Relaxed structures from a DFT study of Al on Ge's site in Ge (Fd-3m)

They can include metastable forms and reference structures, such as a clean host or a free molecule. Learned potentials proposed many of the starting structures, and made any amorphous part.

The perfect supercell (Ge256), relaxed in HSE06:
256
Lattice="-11.372 11.372 11.372 11.372 -11.372 11.372 11.372 11.372 -11.372" pbc="T T T"
Ge 8.528 8.529 -8.529
Ge 7.107 7.108 -7.107
Ge 12.793 7.107 -7.107
Ge 9.95 9.951 -7.107
Ge 7.107 12.793 -7.107
Ge 8.528 5.686 -5.686
Ge 14.214 5.686 -5.686
Ge 5.685 8.529 -5.686
Ge 11.371 8.529 -5.686
Ge 8.528 11.372 -5.686
Ge 5.685 14.215 -5.686
Ge 7.107 4.264 -4.264
Ge 12.793 4.265 -4.264
Ge 4.264 7.107 -4.264
Ge 9.95 7.108 -4.264
Ge 7.107 9.951 -4.264
Ge 4.264 12.794 -4.264
Ge 2.842 2.843 -2.843
Ge 8.528 2.843 -2.843
Ge 14.214 2.843 -2.843
Ge 5.685 5.686 -2.843
Ge 11.371 5.686 -2.843
Ge 2.842 8.529 -2.843
Ge 8.528 8.529 -2.843
Ge 5.685 11.372 -2.843
Ge 2.842 14.215 -2.843
Ge 1.421 1.422 -1.421
Ge 7.107 1.421 -1.421
Ge 12.793 1.421 -1.421
Ge 18.479 1.421 -1.421
Ge 4.264 4.264 -1.421
Ge 9.95 4.265 -1.421
Ge 15.636 4.264 -1.421
Ge 1.421 7.107 -1.421
Ge 7.107 7.107 -1.421
Ge 12.793 7.107 -1.421
Ge 4.264 9.951 -1.421
Ge 9.95 9.951 -1.421
Ge 1.421 12.793 -1.421
Ge 7.107 12.794 -1.421
Ge 4.264 15.637 -1.421
Ge 1.421 18.48 -1.421
Ge 2.842 0 0
Ge 8.528 0 0
Ge 14.214 0 0
Ge 19.9 0 0
Ge -0.001 2.843 0
Ge 5.685 2.843 0
Ge 11.371 2.843 0
Ge 17.057 2.843 0
Ge 2.842 5.686 0
Ge 8.528 5.686 0
Ge 14.214 5.686 0
Ge -0.001 8.529 0
Ge 5.685 8.529 0
Ge 11.371 8.529 0
Ge 2.842 11.372 0
Ge 8.528 11.372 0
Ge -0.001 14.215 0
Ge 5.685 14.215 0
Ge 2.842 17.058 0
Ge -0.001 19.901 0
Ge 1.421 -1.422 1.422
Ge 7.107 -1.422 1.422
Ge 12.793 -1.421 1.422
Ge 18.479 -1.422 1.422
Ge -1.422 1.422 1.422
Ge 4.264 1.421 1.422
Ge 9.95 1.422 1.422
Ge 15.636 1.422 1.422
Ge 1.421 4.265 1.422
Ge 7.107 4.264 1.422
Ge 12.793 4.264 1.422
Ge -1.422 7.107 1.422
Ge 4.264 7.108 1.422
Ge 9.95 7.108 1.422
Ge 1.421 9.95 1.422
Ge 7.107 9.951 1.422
Ge -1.422 12.794 1.422
Ge 4.264 12.793 1.422
Ge 1.421 15.636 1.422
Ge -1.422 18.479 1.422
Ge 2.842 -2.843 2.843
Ge 8.528 -2.843 2.843
Ge 14.214 -2.843 2.843
Ge -0.001 0 2.843
Ge 5.685 0 2.843
Ge 11.371 0 2.843
Ge 17.057 0 2.843
Ge -2.844 2.843 2.843
Ge 2.842 2.843 2.843
Ge 8.528 2.843 2.843
Ge 14.214 2.843 2.843
Ge -0.001 5.686 2.843
Ge 5.685 5.686 2.843
Ge 11.371 5.686 2.843
Ge -2.844 8.529 2.843
Ge 2.842 8.529 2.843
Ge 8.528 8.529 2.843
Ge -0.001 11.372 2.843
Ge 5.685 11.372 2.843
Ge -2.844 14.215 2.843
Ge 2.842 14.215 2.843
Ge -0.001 17.058 2.843
Ge 7.107 -4.265 4.265
Ge 12.793 -4.265 4.265
Ge 4.264 -1.422 4.265
Ge 9.95 -1.421 4.265
Ge 15.636 -1.421 4.265
Ge 1.421 1.421 4.265
Ge 7.107 1.422 4.265
Ge 12.793 1.422 4.265
Ge -1.422 4.265 4.265
Ge 4.264 4.265 4.265
Ge 9.95 4.264 4.265
Ge 15.636 4.265 4.265
Ge -4.265 7.107 4.265
Ge 1.421 7.108 4.265
Ge 7.107 7.108 4.265
Ge 12.793 7.107 4.265
Ge -1.422 9.951 4.265
Ge 4.264 9.951 4.265
Ge 9.95 9.95 4.265
Ge -4.265 12.793 4.265
Ge 1.421 12.793 4.265
Ge 7.107 12.794 4.265
Ge -1.422 15.636 4.265
Ge 4.264 15.637 4.265
Ge 8.528 -5.686 5.686
Ge 14.214 -5.686 5.686
Ge 5.685 -2.843 5.686
Ge 11.371 -2.843 5.686
Ge 2.842 0 5.686
Ge 8.528 0 5.686
Ge 14.214 0 5.686
Ge -0.001 2.843 5.686
Ge 5.685 2.843 5.686
Ge 11.371 2.843 5.686
Ge -2.844 5.686 5.686
Ge 2.842 5.686 5.686
Ge 8.528 5.686 5.686
Ge 14.214 5.686 5.686
Ge -5.687 8.529 5.686
Ge -0.001 8.529 5.686
Ge 5.685 8.529 5.686
Ge 11.371 8.529 5.686
Ge -2.844 11.372 5.686
Ge 2.842 11.372 5.686
Ge 8.528 11.372 5.686
Ge -5.687 14.215 5.686
Ge -0.001 14.215 5.686
Ge 5.685 14.215 5.686
Ge 7.107 -7.108 7.108
Ge 12.793 -7.108 7.108
Ge 4.264 -4.265 7.108
Ge 9.95 -4.264 7.108
Ge 1.421 -1.422 7.108
Ge 7.107 -1.422 7.108
Ge 12.793 -1.422 7.108
Ge -1.422 1.422 7.108
Ge 4.264 1.421 7.108
Ge 9.95 1.421 7.108
Ge -4.265 4.264 7.108
Ge 1.421 4.265 7.108
Ge 7.107 4.265 7.108
Ge 12.793 4.264 7.108
Ge -7.108 7.108 7.108
Ge -1.422 7.108 7.108
Ge 4.264 7.108 7.108
Ge 9.95 7.108 7.108
Ge -4.265 9.95 7.108
Ge 1.421 9.95 7.108
Ge 7.107 9.95 7.108
Ge -7.108 12.793 7.108
Ge -1.422 12.793 7.108
Ge 4.264 12.794 7.108
Ge 8.528 -8.529 8.529
Ge 5.685 -5.686 8.529
Ge 11.371 -5.686 8.529
Ge 2.842 -2.843 8.529
Ge 8.528 -2.843 8.529
Ge -0.001 0 8.529
Ge 5.685 0 8.529
Ge 11.371 0 8.529
Ge -2.844 2.843 8.529
Ge 2.842 2.843 8.529
Ge 8.528 2.843 8.529
Ge -5.687 5.686 8.529
Ge -0.001 5.686 8.529
Ge 5.685 5.686 8.529
Ge 11.371 5.686 8.529
Ge -8.53 8.529 8.529
Ge -2.844 8.529 8.529
Ge 2.842 8.529 8.529
Ge 8.528 8.529 8.529
Ge -5.687 11.372 8.529
Ge -0.001 11.372 8.529
Ge 5.685 11.372 8.529
Ge 9.95 -7.108 9.951
Ge 7.107 -4.264 9.951
Ge 4.264 -1.421 9.951
Ge 9.95 -1.422 9.951
Ge 1.421 1.422 9.951
Ge 7.107 1.422 9.951
Ge -1.422 4.265 9.951
Ge 4.264 4.264 9.951
Ge 9.95 4.265 9.951
Ge -4.265 7.107 9.951
Ge 1.421 7.108 9.951
Ge 7.107 7.108 9.951
Ge -7.108 9.951 9.951
Ge -1.422 9.95 9.951
Ge 4.264 9.951 9.951
Ge 9.95 9.951 9.951
Ge 8.528 -5.686 11.372
Ge 5.685 -2.843 11.372
Ge 2.842 0 11.372
Ge 8.528 0 11.372
Ge -0.001 2.843 11.372
Ge 5.685 2.843 11.372
Ge -2.844 5.686 11.372
Ge 2.842 5.686 11.372
Ge 8.528 5.686 11.372
Ge -5.687 8.529 11.372
Ge -0.001 8.529 11.372
Ge 5.685 8.529 11.372
Ge 7.107 -7.108 12.794
Ge 4.264 -4.265 12.794
Ge 1.421 -1.422 12.794
Ge 7.107 -1.422 12.794
Ge -1.422 1.421 12.794
Ge 4.264 1.421 12.794
Ge -4.265 4.264 12.794
Ge 1.421 4.264 12.794
Ge 7.107 4.264 12.794
Ge -7.108 7.108 12.794
Ge -1.422 7.108 12.794
Ge 4.264 7.108 12.794
Ge 5.685 -5.686 14.215
Ge 2.842 -2.843 14.215
Ge -0.001 0 14.215
Ge 5.685 0 14.215
Ge -2.844 2.843 14.215
Ge 2.842 2.843 14.215
Ge -5.687 5.686 14.215
Ge -0.001 5.686 14.215
Ge 5.685 5.686 14.215
Ge 4.264 -1.422 15.637
Ge 1.421 1.421 15.637
Ge -1.422 4.265 15.637
Ge 4.264 4.265 15.637
Ge 2.842 0 17.058
Ge -0.001 2.843 17.058
Ge 1.421 -1.421 18.48
Ge -1.422 1.421 18.48
Ge -0.001 0 19.901

A periodic cell (AlGe255, charge -1), relaxed in HSE06:
256
Lattice="-11.372 11.372 11.372 11.372 -11.372 11.372 11.372 11.372 -11.372" pbc="T T T"
Ge 11.372 11.369 -8.53
Ge 7.109 7.106 -7.107
Ge 9.951 9.948 -7.107
Ge 7.106 12.794 -7.106
Ge 14.237 5.687 -5.685
Ge 5.687 8.527 -5.687
Ge 11.377 8.522 -5.691
Ge 8.53 11.37 -5.687
Ge 5.685 14.214 -5.683
Ge 7.109 4.265 -4.265
Ge 9.952 7.105 -4.266
Ge 12.792 9.948 -4.265
Ge 7.107 9.95 -4.265
Ge 4.263 12.794 -4.259
Ge 2.842 2.843 -2.843
Ge 8.522 2.841 -2.836
Ge 5.687 5.685 -2.845
Ge 11.376 5.681 -2.849
Ge 8.53 8.527 -2.845
Ge 5.687 11.37 -2.841
Ge 2.842 14.215 -2.834
Ge 5.68 17.053 -2.836
Ge 1.421 1.42 -1.421
Ge 7.102 1.422 -1.416
Ge 4.263 4.265 -1.421
Ge 9.951 4.265 -1.424
Ge 15.635 4.264 -1.426
Ge 1.42 7.11 -1.42
Ge 7.107 7.107 -1.421
Ge 12.792 7.106 -1.424
Ge 4.259 9.943 -1.429
Ge 9.95 9.95 -1.421
Ge 1.422 12.795 -1.407
Ge 7.115 12.798 -1.429
Ge 4.262 15.635 -1.407
Ge 2.841 -0.003 0.001
Ge 8.527 -0.001 0.001
Ge 14.213 0.001 -0.003
Ge 19.899 0.001 -0.001
Ge 0.003 2.843 0.004
Ge 5.682 2.843 0.004
Ge 11.372 2.842 -0.003
Ge 17.057 2.844 -0.003
Ge 2.843 5.689 0.001
Ge 8.53 5.685 -0.001
Ge 14.215 5.685 -0.003
Ge 0.004 8.535 0.005
Ge 5.687 8.531 -0.002
Ge 11.372 8.527 -0.001
Ge 2.865 11.371 -0.001
Ge 8.527 11.37 -0.002
Ge 5.687 14.192 -0.001
Ge 2.819 17.059 -0.001
Ge 12.793 -1.421 1.421
Ge 18.474 -1.417 1.422
Ge -1.422 1.42 1.422
Ge 4.262 1.42 1.423
Ge 9.95 1.422 1.421
Ge 15.634 1.423 1.42
Ge 1.422 4.266 1.423
Ge 7.106 4.265 1.422
Ge 12.794 4.263 1.42
Ge -1.421 7.11 1.421
Ge 4.263 7.112 1.422
Ge 9.955 7.103 1.422
Ge 7.115 9.943 1.426
Ge 1.422 9.965 1.423
Ge -1.408 12.795 1.423
Ge 4.261 12.796 1.424
Ge 9.945 12.794 1.422
Ge 1.424 15.634 1.424
Ge 7.093 15.635 1.423
Ge 4.262 18.465 1.423
Ge 1.422 21.317 1.423
Ge 8.535 -2.837 2.845
Ge 14.214 -2.843 2.843
Ge 19.894 -2.837 2.841
Ge 5.685 -0.003 2.844
Ge 11.375 0.003 2.843
Ge 17.054 0.003 2.843
Ge -2.844 2.843 2.843
Ge 2.842 2.843 2.843
Ge 8.528 2.843 2.843
Ge 14.214 2.843 2.843
Ge 0 5.689 2.844
Ge 5.685 5.689 2.842
Ge 11.375 5.683 2.843
Ge 17.054 5.683 2.843
Ge 2.842 8.537 2.843
Ge 8.535 8.522 2.841
Ge 5.686 11.371 2.82
Ge 11.369 11.373 2.842
Ge -2.835 14.215 2.843
Al 2.842 14.215 2.843
Ge 8.52 14.215 2.843
Ge -0.002 17.059 2.82
Ge 2.842 19.892 2.843
Ge -0.002 11.371 2.866
Ge 7.115 -4.257 4.26
Ge 12.792 -4.265 4.264
Ge 4.263 -1.427 4.264
Ge 9.955 -1.417 4.264
Ge 15.635 -1.421 4.266
Ge 1.422 1.42 4.263
Ge 7.106 1.42 4.264
Ge 12.794 1.423 4.266
Ge -1.422 4.265 4.264
Ge 4.262 4.266 4.263
Ge 9.95 4.264 4.266
Ge 15.634 4.263 4.266
Ge 1.422 7.112 4.264
Ge 7.106 7.11 4.265
Ge 12.793 7.107 4.266
Ge -1.43 9.942 4.26
Ge 4.262 9.965 4.263
Ge 9.947 9.951 4.265
Ge -4.26 12.794 4.264
Ge 1.424 12.796 4.262
Ge 7.093 12.795 4.263
Ge -1.408 15.635 4.263
Ge 4.261 15.634 4.262
Ge 1.422 18.465 4.263
Ge 8.527 -5.684 5.688
Ge 5.687 -2.845 5.688
Ge 11.372 -2.841 5.688
Ge 2.843 -0.003 5.686
Ge 8.53 0.001 5.688
Ge 14.215 0.001 5.689
Ge 0.003 2.843 5.683
Ge 5.682 2.843 5.683
Ge 11.372 2.844 5.689
Ge -2.845 5.685 5.688
Ge 2.841 5.689 5.686
Ge 8.527 5.687 5.685
Ge 14.213 5.685 5.689
Ge -5.688 8.527 5.688
Ge -0.003 8.53 5.688
Ge 5.68 8.536 5.681
Ge 11.37 8.531 5.685
Ge -2.842 11.37 5.688
Ge 2.819 11.371 5.687
Ge 8.522 11.377 5.681
Ge -5.684 14.214 5.686
Ge -0.002 14.192 5.687
Ge 5.686 14.238 5.687
Ge -2.837 17.053 5.681
Ge 7.115 -7.112 7.115
Ge 12.792 -7.108 7.107
Ge 4.259 -4.257 7.115
Ge 9.95 -4.265 7.108
Ge 15.636 -4.269 7.103
Ge 7.107 -1.421 7.108
Ge 12.792 -1.421 7.11
Ge -1.417 1.422 7.103
Ge 4.263 1.42 7.107
Ge 9.951 1.421 7.11
Ge -4.266 4.265 7.11
Ge 1.421 4.265 7.107
Ge 7.102 4.264 7.103
Ge 12.794 4.264 7.113
Ge -7.108 7.106 7.11
Ge -1.422 7.107 7.108
Ge 4.264 7.11 7.107
Ge 9.95 7.107 7.107
Ge 1.425 9.942 7.116
Ge -4.266 9.95 7.108
Ge 7.105 9.952 7.106
Ge -7.107 12.794 7.107
Ge -1.43 12.798 7.116
Ge 4.262 12.795 7.094
Ge 9.947 12.793 7.107
Ge 1.422 15.635 7.094
Ge 8.535 -8.527 8.536
Ge 5.687 -5.684 8.528
Ge 11.372 -5.685 8.531
Ge 2.845 -2.837 8.536
Ge 8.53 -2.841 8.531
Ge 14.217 -2.85 8.523
Ge 0.001 -0.002 8.527
Ge 5.687 0.001 8.531
Ge 11.376 0.005 8.536
Ge -2.837 2.841 8.523
Ge 2.842 2.843 8.529
Ge 8.522 2.845 8.523
Ge -0.002 5.685 8.531
Ge 5.684 5.687 8.527
Ge 11.37 5.688 8.531
Ge -2.846 8.527 8.531
Ge 2.84 8.522 8.536
Ge 8.526 8.531 8.527
Ge -5.688 11.37 8.531
Ge -0.003 11.37 8.528
Ge 5.68 11.377 8.523
Ge 2.842 14.215 8.521
Ge 9.942 4.26 9.943
Ge 12.797 7.115 9.943
Ge 4.264 9.951 9.948
Ge 1.422 12.794 9.946
Ge 7.106 12.793 9.948
Ge 9.955 -7.108 9.955
Ge 7.107 -4.265 9.951
Ge 4.264 -1.417 9.955
Ge 9.952 -1.42 9.953
Ge 1.42 1.422 9.951
Ge 7.109 1.421 9.952
Ge -1.425 4.265 9.952
Ge 4.265 4.264 9.951
Ge -4.267 7.106 9.953
Ge 1.421 7.103 9.956
Ge 7.107 7.108 9.951
Ge -7.108 9.948 9.952
Ge -1.422 9.95 9.951
Ge 9.95 9.951 9.951
Ge 8.53 -5.685 11.373
Ge 5.687 -2.841 11.373
Ge 2.842 0.003 11.376
Ge 8.535 0.005 11.377
Ge -0.003 2.842 11.373
Ge 5.688 2.844 11.373
Ge 11.37 2.866 11.371
Ge -2.85 5.681 11.377
Ge 2.842 5.683 11.376
Ge 8.53 5.688 11.37
Ge -5.692 8.522 11.377
Ge -0.002 8.527 11.373
Ge 5.684 8.531 11.371
Ge 11.37 8.527 11.37
Ge 7.106 -7.108 12.793
Ge 4.263 -4.265 12.793
Ge 1.42 -1.421 12.794
Ge 7.109 -1.421 12.793
Ge 4.265 1.423 12.795
Ge 1.419 4.263 12.795
Ge 7.112 4.264 12.795
Ge -1.425 7.106 12.793
Ge 4.265 7.107 12.794
Ge 9.942 7.115 12.798
Ge -4.266 9.948 12.793
Ge 2.842 -2.843 14.215
Ge 8.522 -2.85 14.217
Ge 5.688 0.001 14.216
Ge 2.842 2.843 14.215
Ge -5.685 5.687 14.238
Ge -0.003 5.685 14.216
Ge 5.688 5.685 14.214
Ge 7.102 -4.269 15.636
Ge 4.265 -1.421 15.636
Ge 1.419 1.423 15.635
Ge -1.427 4.264 15.636
Ge 4.265 4.263 15.635
Ge 2.842 0.003 17.055
Ge -0.003 2.844 17.058
Ge 2.843 5.683 17.055
Ge 1.421 -1.417 18.475
Ge 2.84 -2.837 19.895
Ge -0.002 0.001 19.899

The perfect supercell (Ge256), relaxed in r2SCAN:
256
Lattice="-11.352 11.352 11.352 11.352 -11.352 11.352 11.352 11.352 -11.352" pbc="T T T"
Ge 8.514 8.514 -8.514
Ge 7.094 7.095 -7.095
Ge 12.77 7.095 -7.095
Ge 9.932 9.933 -7.095
Ge 7.094 12.771 -7.095
Ge 8.513 5.676 -5.676
Ge 14.189 5.676 -5.676
Ge 5.675 8.514 -5.676
Ge 11.351 8.514 -5.676
Ge 8.513 11.352 -5.676
Ge 5.675 14.19 -5.676
Ge 7.094 4.257 -4.257
Ge 12.77 4.257 -4.257
Ge 4.256 7.095 -4.257
Ge 9.932 7.095 -4.257
Ge 7.094 9.933 -4.257
Ge 4.257 12.771 -4.257
Ge 2.837 2.838 -2.838
Ge 8.513 2.838 -2.838
Ge 14.189 2.838 -2.838
Ge 5.675 5.676 -2.838
Ge 11.351 5.676 -2.838
Ge 2.837 8.514 -2.838
Ge 8.513 8.514 -2.838
Ge 5.675 11.352 -2.838
Ge 2.837 14.19 -2.838
Ge 1.418 1.419 -1.419
Ge 7.094 1.419 -1.419
Ge 12.77 1.419 -1.419
Ge 18.446 1.419 -1.419
Ge 4.256 4.257 -1.419
Ge 9.932 4.257 -1.419
Ge 15.608 4.257 -1.419
Ge 1.418 7.095 -1.419
Ge 7.094 7.095 -1.419
Ge 12.77 7.095 -1.419
Ge 4.256 9.933 -1.419
Ge 9.932 9.933 -1.419
Ge 1.418 12.771 -1.419
Ge 7.094 12.771 -1.419
Ge 4.256 15.609 -1.419
Ge 1.418 18.447 -1.419
Ge 2.837 0 0
Ge 8.513 0 0
Ge 14.189 0 0
Ge 19.865 0 0
Ge -0.001 2.838 0
Ge 5.675 2.838 0
Ge 11.351 2.838 0
Ge 17.027 2.838 0
Ge 2.837 5.676 0
Ge 8.513 5.676 0
Ge 14.189 5.676 0
Ge -0.001 8.514 0
Ge 5.675 8.514 0
Ge 11.351 8.514 0
Ge 2.837 11.352 0
Ge 8.513 11.352 0
Ge -0.001 14.19 0
Ge 5.675 14.19 0
Ge 2.837 17.028 0
Ge -0.001 19.866 0
Ge 1.418 -1.419 1.419
Ge 7.094 -1.419 1.419
Ge 12.77 -1.419 1.419
Ge 18.446 -1.419 1.419
Ge -1.42 1.419 1.419
Ge 4.256 1.419 1.419
Ge 9.932 1.419 1.419
Ge 15.608 1.419 1.419
Ge 1.418 4.257 1.419
Ge 7.094 4.257 1.419
Ge 12.77 4.257 1.419
Ge -1.42 7.095 1.419
Ge 4.256 7.095 1.419
Ge 9.932 7.095 1.419
Ge 1.418 9.933 1.419
Ge 7.094 9.933 1.419
Ge -1.42 12.771 1.419
Ge 4.256 12.771 1.419
Ge 1.418 15.609 1.419
Ge -1.419 18.447 1.419
Ge 2.837 -2.838 2.838
Ge 8.513 -2.838 2.838
Ge 14.189 -2.838 2.838
Ge -0.001 0 2.838
Ge 5.675 0 2.838
Ge 11.351 0 2.838
Ge 17.027 0 2.838
Ge -2.839 2.838 2.838
Ge 2.837 2.838 2.838
Ge 8.513 2.838 2.838
Ge 14.189 2.838 2.838
Ge -0.001 5.676 2.838
Ge 5.675 5.676 2.838
Ge 11.351 5.676 2.838
Ge -2.839 8.514 2.838
Ge 2.837 8.514 2.838
Ge 8.513 8.514 2.838
Ge -0.001 11.352 2.838
Ge 5.675 11.352 2.838
Ge -2.839 14.19 2.838
Ge 2.837 14.19 2.838
Ge -0.001 17.028 2.838
Ge 7.094 -4.257 4.257
Ge 12.77 -4.257 4.257
Ge 4.256 -1.419 4.257
Ge 9.932 -1.419 4.257
Ge 15.608 -1.419 4.257
Ge 1.418 1.419 4.257
Ge 7.094 1.419 4.257
Ge 12.77 1.419 4.257
Ge -1.42 4.257 4.257
Ge 4.256 4.257 4.257
Ge 9.932 4.257 4.257
Ge 15.608 4.257 4.257
Ge -4.258 7.095 4.257
Ge 1.418 7.095 4.257
Ge 7.094 7.095 4.257
Ge 12.77 7.095 4.257
Ge -1.42 9.933 4.257
Ge 4.256 9.933 4.257
Ge 9.932 9.933 4.257
Ge -4.258 12.771 4.257
Ge 1.418 12.771 4.257
Ge 7.094 12.771 4.257
Ge -1.42 15.609 4.257
Ge 4.256 15.609 4.257
Ge 8.513 -5.676 5.676
Ge 14.189 -5.676 5.676
Ge 5.675 -2.838 5.676
Ge 11.351 -2.838 5.676
Ge 2.837 0 5.676
Ge 8.513 0 5.676
Ge 14.189 0 5.676
Ge -0.001 2.838 5.676
Ge 5.675 2.838 5.676
Ge 11.351 2.838 5.676
Ge -2.839 5.676 5.676
Ge 2.837 5.676 5.676
Ge 8.513 5.676 5.676
Ge 14.189 5.676 5.676
Ge -5.677 8.514 5.676
Ge -0.001 8.514 5.676
Ge 5.675 8.514 5.676
Ge 11.351 8.514 5.676
Ge -2.839 11.352 5.676
Ge 2.837 11.352 5.676
Ge 8.513 11.352 5.676
Ge -5.677 14.19 5.676
Ge -0.001 14.19 5.676
Ge 5.675 14.19 5.676
Ge 7.094 -7.095 7.095
Ge 12.77 -7.095 7.095
Ge 4.256 -4.257 7.095
Ge 9.932 -4.257 7.095
Ge 1.418 -1.419 7.095
Ge 7.094 -1.419 7.095
Ge 12.77 -1.419 7.095
Ge -1.419 1.419 7.095
Ge 4.256 1.419 7.095
Ge 9.932 1.419 7.095
Ge -4.258 4.257 7.095
Ge 1.418 4.257 7.095
Ge 7.094 4.257 7.095
Ge 12.77 4.257 7.095
Ge -7.096 7.095 7.095
Ge -1.42 7.095 7.095
Ge 4.256 7.095 7.095
Ge 9.932 7.095 7.095
Ge -4.258 9.933 7.095
Ge 1.418 9.933 7.095
Ge 7.094 9.933 7.095
Ge -7.096 12.771 7.095
Ge -1.42 12.771 7.095
Ge 4.256 12.771 7.095
Ge 8.513 -8.514 8.514
Ge 5.675 -5.676 8.514
Ge 11.351 -5.676 8.514
Ge 2.837 -2.838 8.514
Ge 8.513 -2.838 8.514
Ge -0.001 0 8.514
Ge 5.675 0 8.514
Ge 11.351 0 8.514
Ge -2.838 2.838 8.514
Ge 2.837 2.838 8.514
Ge 8.513 2.838 8.514
Ge -5.677 5.676 8.514
Ge -0.001 5.676 8.514
Ge 5.675 5.676 8.514
Ge 11.351 5.676 8.514
Ge -8.515 8.514 8.514
Ge -2.839 8.514 8.514
Ge 2.837 8.514 8.514
Ge 8.513 8.514 8.514
Ge -5.677 11.352 8.514
Ge -0.001 11.352 8.514
Ge 5.675 11.352 8.514
Ge 9.932 -7.095 9.933
Ge 7.094 -4.257 9.933
Ge 4.256 -1.419 9.933
Ge 9.932 -1.419 9.933
Ge 1.418 1.419 9.933
Ge 7.094 1.419 9.933
Ge -1.42 4.257 9.933
Ge 4.256 4.257 9.933
Ge 9.932 4.257 9.933
Ge -4.258 7.095 9.933
Ge 1.418 7.095 9.933
Ge 7.094 7.095 9.933
Ge -7.096 9.933 9.933
Ge -1.42 9.933 9.933
Ge 4.256 9.933 9.933
Ge 9.932 9.933 9.933
Ge 8.513 -5.676 11.352
Ge 5.675 -2.838 11.352
Ge 2.837 0 11.352
Ge 8.513 0 11.352
Ge -0.001 2.838 11.352
Ge 5.675 2.838 11.352
Ge -2.839 5.676 11.352
Ge 2.837 5.676 11.352
Ge 8.513 5.676 11.352
Ge -5.677 8.514 11.352
Ge -0.001 8.514 11.352
Ge 5.675 8.514 11.352
Ge 7.094 -7.095 12.771
Ge 4.256 -4.257 12.771
Ge 1.418 -1.419 12.771
Ge 7.094 -1.419 12.771
Ge -1.42 1.419 12.771
Ge 4.256 1.419 12.771
Ge -4.258 4.257 12.771
Ge 1.418 4.257 12.771
Ge 7.094 4.257 12.771
Ge -7.096 7.095 12.771
Ge -1.42 7.095 12.771
Ge 4.256 7.095 12.771
Ge 5.675 -5.676 14.19
Ge 2.837 -2.838 14.19
Ge -0.001 0 14.19
Ge 5.675 0 14.19
Ge -2.839 2.838 14.19
Ge 2.837 2.838 14.19
Ge -5.677 5.676 14.19
Ge -0.001 5.676 14.19
Ge 5.675 5.676 14.19
Ge 4.256 -1.419 15.609
Ge 1.418 1.419 15.609
Ge -1.42 4.257 15.609
Ge 4.256 4.257 15.609
Ge 2.837 0 17.028
Ge -0.001 2.838 17.028
Ge 1.418 -1.419 18.447
Ge -1.42 1.419 18.447
Ge -0.001 0 19.866
